Relaxed structures from a DFT study of the aqueous cleavage of the Si-Si bond of SiH-Si at a corner of a ten-atom cage cut from silicon and capped with H, as on a (111) face (a cluster model of silicon) by F⁻; 3 further explicit waters

They can include metastable forms and fragments. Learned potentials proposed many of the starting structures.

The reactants' complex (1 F, 22 H, 3 O and 10 Si atoms, charge -1, singlet), relaxed in B3LYP-D4 in a continuum of water:
36
pbc="F F F"
Si -1.643 1.934 -1.705
Si 0.336 0.999 -2.553
Si -0.153 -0.981 -3.714
Si -1.18 -2.515 -2.266
Si -3.182 -1.579 -1.477
Si -2.721 0.396 -0.297
Si -1.303 -0.083 1.511
Si 0.716 -0.974 0.714
Si 1.771 0.517 -0.76
Si 0.244 -2.957 -0.453
F 2.003 1.969 3.196
O 4.088 0.678 2.361
O 0.949 0.12 4.676
O 0.634 3.676 1.813
H -1.312 3.162 -0.927
H -2.545 2.329 -2.822
H 0.993 1.971 -3.475
H 1.104 -1.564 -4.262
H -1.058 -0.69 -4.861
H -1.471 -3.782 -2.998
H -4.088 -1.288 -2.623
H -3.877 -2.546 -0.582
H -3.994 0.989 0.207
H -1.062 1.16 2.288
H -1.954 -1.073 2.414
H 1.622 -1.286 1.858
H 3.024 -0.104 -1.272
H 2.133 1.78 -0.066
H -0.403 -3.939 0.461
H 1.511 -3.564 -0.95
H 3.275 1.172 2.665
H 3.779 -0.225 2.196
H 1.076 -0.702 4.181
H 1.342 0.828 4.091
H 0.194 3.183 1.106
H 1.151 2.99 2.325

The products' complex (1 F, 22 H, 3 O and 10 Si atoms, charge -1, singlet), relaxed in B3LYP-D4 in a continuum of water:
36
pbc="F F F"
Si -0.554 2.815 -0.176
Si -2.37 1.338 -0.293
Si -2.447 0.549 -2.505
Si -0.437 -0.435 -3.217
Si 1.404 0.951 -2.763
Si 1.451 1.649 -0.524
Si 1.748 -0.205 0.899
Si -0.13 -0.714 2.233
Si -2.273 -0.389 1.307
Si -0.205 -2.545 -2.225
F -0.221 1.156 2.575
O -0.049 -2.503 2.081
O 2.233 -3.566 3.08
O 1.67 2.912 3.22
H -0.547 3.604 1.084
H -0.699 3.799 -1.292
H -3.63 2.121 -0.101
H -2.744 1.698 -3.41
H -3.554 -0.436 -2.672
H -0.511 -0.66 -4.692
H 2.654 0.219 -3.117
H 1.317 2.136 -3.665
H 2.595 2.6 -0.386
H 2.92 0.116 1.77
H 2.184 -1.357 0.053
H 0.042 -0.848 3.704
H -3.216 0.023 2.392
H -2.867 -1.619 0.7
H -0.415 -2.453 -0.76
H -1.224 -3.481 -2.771
H 0.963 2.269 2.974
H 1.144 -3.124 -2.466
H 2.944 -3.223 2.519
H 1.402 -3.18 2.695
H -0.161 -2.843 1.181
H 1.584 3.625 2.572

An intermediate (1 F, 22 H, 3 O and 10 Si atoms, charge -1, singlet), relaxed in B3LYP-D4 in a continuum of water:
36
pbc="F F F"
Si -1.091 -2.166 1.194
Si 0.369 -0.626 2.195
Si 2.532 -1.534 2.185
Si 3.191 -1.827 -0.044
Si 1.785 -3.474 -0.941
Si -0.399 -2.621 -1.001
Si -0.409 -0.685 -2.335
Si 0.624 1.131 -1.271
Si 0.421 1.425 1.047
Si 2.867 0.183 -1.222
F -1.245 2.097 -1.446
O -1.768 4.534 -0.465
O -3.224 1.119 -0.063
O -3.734 3.443 1.302
H -2.49 -1.657 1.21
H -1.074 -3.433 1.982
H -0.068 -0.388 3.604
H 3.458 -0.598 2.887
H 2.562 -2.826 2.929
H 4.606 -2.31 -0.084
H 2.209 -3.827 -2.327
H 1.835 -4.725 -0.131
H -1.317 -3.635 -1.602
H -1.81 -0.427 -2.774
H 0.364 -1.019 -3.569
H 1.054 2.294 -2.097
H -0.757 2.229 1.471
H 1.63 2.152 1.54
H 3.375 -0.083 -2.609
H 3.857 1.15 -0.644
H -1.514 3.666 -0.861
H -2.442 4.283 0.201
H -3.918 0.823 -0.67
H -2.486 1.447 -0.645
H -3.381 3.32 2.196
H -3.611 2.566 0.859

An intermediate (1 F, 22 H, 3 O and 10 Si atoms, charge -1, singlet), relaxed in B3LYP-D4 in a continuum of water:
36
pbc="F F F"
Si -0.388 -0.285 -3.595
Si -0.261 1.473 -2.051
Si -2.21 1.537 -0.745
Si -2.456 -0.461 0.457
Si -2.702 -2.145 -1.152
Si -0.753 -2.299 -2.453
Si 1.162 -2.822 -1.195
Si 2.346 -0.989 -0.309
Si 1.661 1.226 -0.721
Si -0.572 -0.798 1.853
F 3.835 -1.078 -1.064
O 2.015 0.626 3.586
O 1.5 3.3 3.203
O -1.162 2.322 3.346
H -1.503 -0.035 -4.553
H 0.872 -0.366 -4.389
H -0.118 2.762 -2.794
H -2.113 2.713 0.169
H -3.365 1.798 -1.656
H -3.75 -0.357 1.206
H -3.853 -1.95 -2.087
H -2.916 -3.466 -0.49
H -0.919 -3.393 -3.458
H 0.822 -3.761 -0.091
H 2.104 -3.549 -2.101
H 2.706 -1.198 1.119
H 1.468 1.927 0.577
H 2.792 1.907 -1.418
H -0.717 -2.302 2.01
H 0.363 -0.859 0.631
H 1.183 0.252 3.202
H 2.72 0.245 3.038
H 1.795 2.363 3.311
H 1.673 3.502 2.27
H -0.283 2.757 3.296
H -0.978 1.406 3.045

An intermediate (1 F, 22 H, 3 O and 10 Si atoms, charge -1, singlet), relaxed in B3LYP-D4 in a continuum of water:
36
pbc="F F F"
Si 3.333 0.85 0.872
Si 1.616 2.166 1.779
Si 0.75 3.51 0.059
Si -0.143 2.26 -1.715
Si 1.612 0.913 -2.496
Si 2.467 -0.505 -0.834
Si 0.811 -1.984 -0.047
Si 0.068 -1.399 2.105
Si -0.031 0.839 2.814
Si -1.986 0.985 -0.966
F 1.67 -1.596 2.761
O -1.911 -1.213 1.443
O -2.854 -3.427 0.229
O -2.969 -2.326 -2.286
H 4.356 1.758 0.274
H 4.029 0.051 1.919
H 2.21 3.066 2.816
H 1.848 4.417 -0.396
H -0.299 4.397 0.649
H -0.377 3.258 -2.816
H 1.15 0.071 -3.64
H 2.741 1.74 -3.02
H 3.585 -1.306 -1.42
H 1.459 -3.328 0.06
H -0.26 -2.11 -1.07
H -0.531 -2.46 2.952
H 0.283 0.848 4.276
H -1.365 1.482 2.662
H -2.343 0.4 -2.337
H -3.003 2.119 -0.99
H -1.98 -0.512 0.71
H -2.743 -1.378 -2.205
H -2.904 -3.086 -0.698
H -2.171 -4.115 0.207
H -2.267 -2.052 1.038
H -3.853 -2.334 -2.684

A reactant or product on its own (1 F, 17 H and 10 Si atoms, singlet), relaxed in B3LYP-D4 in a continuum of water:
28
pbc="F F F"
F -1.736 -2.891 3.128
Si -1.113 -1.872 1.991
Si -0.09 -0.078 3.121
Si 0.466 1.697 1.684
Si 2.151 1.115 0.157
Si 1.476 -0.621 -1.269
Si 3.131 -1.029 -2.881
Si -0.541 -0.066 -2.332
Si -2.218 0.578 -0.82
Si -2.872 -1.182 0.593
Si -1.445 2.362 0.494
H -0.119 -2.683 1.245
H 1.113 -0.563 3.852
H -1.074 0.421 4.122
H 0.944 2.825 2.536
H 3.389 0.719 0.884
H 2.47 2.311 -0.672
H 1.267 -1.848 -0.453
H 4.423 -1.389 -2.236
H 3.336 0.196 -3.698
H 2.727 -2.139 -3.785
H -0.282 1.076 -3.251
H -1.01 -1.217 -3.154
H -3.422 1.008 -1.59
H -3.376 -2.34 -0.196
H -3.974 -0.699 1.471
H -2.511 2.793 1.441
H -1.108 3.517 -0.383
